Relaxed structures: Si0.03125Ge0.96875/Ge on Si(001)

Each layer is strained to the substrate's lattice, and an alloy is one quasirandom cell.

A superlattice of the two layers (Ge94Si2), relaxed in r2SCAN:
96
Lattice="7.682 0 0 0 7.682 0 0 0 34.8245" pbc="T T T"
Si 0 0 0.718
Ge 3.841 0 0.722
Ge 0 3.841 0.721
Ge 3.841 3.841 0.719
Ge 1.891 0 2.144
Ge 5.791 0 2.144
Ge 1.921 3.841 2.171
Ge 5.761 3.841 2.17
Ge 1.917 1.914 3.613
Ge 5.765 1.914 3.613
Ge 1.917 5.768 3.613
Ge 5.765 5.767 3.613
Ge 0 1.92 5.069
Ge 3.841 1.916 5.064
Ge 0 5.762 5.069
Ge 3.841 5.766 5.064
Ge 0 0 6.52
Ge 3.841 0 6.52
Ge 0 3.841 6.519
Ge 3.841 3.841 6.52
Ge 1.92 0 7.97
Ge 5.762 0 7.971
Ge 1.916 3.841 7.976
Ge 5.766 3.841 7.976
Ge 1.915 1.917 9.427
Ge 5.767 1.917 9.427
Ge 1.915 5.765 9.427
Ge 5.766 5.765 9.427
Ge 0 1.893 10.893
Ge 3.841 1.92 10.869
Ge 0 5.789 10.893
Ge 3.841 5.762 10.869
Si 0 0 12.318
Ge 3.841 0 12.32
Ge 0 3.841 12.319
Ge 3.841 3.841 12.32
Ge 1.892 0 13.744
Ge 5.79 0 13.744
Ge 1.92 3.841 13.77
Ge 5.762 3.841 13.77
Ge 1.916 1.914 15.211
Ge 5.766 1.915 15.211
Ge 1.916 5.768 15.211
Ge 5.766 5.768 15.211
Ge 0 1.92 16.669
Ge 3.841 1.914 16.66
Ge 0 5.762 16.669
Ge 3.841 5.768 16.659
Ge 0 0 18.122
Ge 3.841 0 18.121
Ge 0 3.841 18.12
Ge 3.841 3.841 18.109
Ge 1.921 0 19.573
Ge 5.761 0 19.573
Ge 1.923 3.841 19.569
Ge 5.759 3.841 19.569
Ge 1.921 1.921 21.024
Ge 5.761 1.921 21.024
Ge 1.921 5.761 21.024
Ge 5.761 5.761 21.024
Ge 0 1.921 22.477
Ge 3.841 1.921 22.478
Ge 0 5.761 22.477
Ge 3.841 5.761 22.478
Ge 0 0 23.93
Ge 3.841 0 23.931
Ge 0 3.841 23.931
Ge 3.841 3.841 23.931
Ge 1.921 0 25.384
Ge 5.761 0 25.384
Ge 1.921 3.841 25.384
Ge 5.761 3.841 25.384
Ge 1.921 1.921 26.838
Ge 5.761 1.921 26.838
Ge 1.921 5.761 26.838
Ge 5.761 5.761 26.838
Ge 0 1.921 28.29
Ge 3.841 1.922 28.293
Ge 0 5.761 28.29
Ge 3.841 5.76 28.293
Ge 0 0 29.741
Ge 3.841 0 29.744
Ge 0 3.841 29.744
Ge 3.841 3.841 29.75
Ge 1.919 0 31.195
Ge 5.763 0 31.195
Ge 1.916 3.841 31.202
Ge 5.766 3.841 31.202
Ge 1.915 1.916 32.652
Ge 5.767 1.916 32.652
Ge 1.915 5.766 32.652
Ge 5.767 5.766 32.652
Ge 0 1.893 34.118
Ge 3.841 1.919 34.095
Ge 0 5.789 34.118
Ge 3.841 5.763 34.095
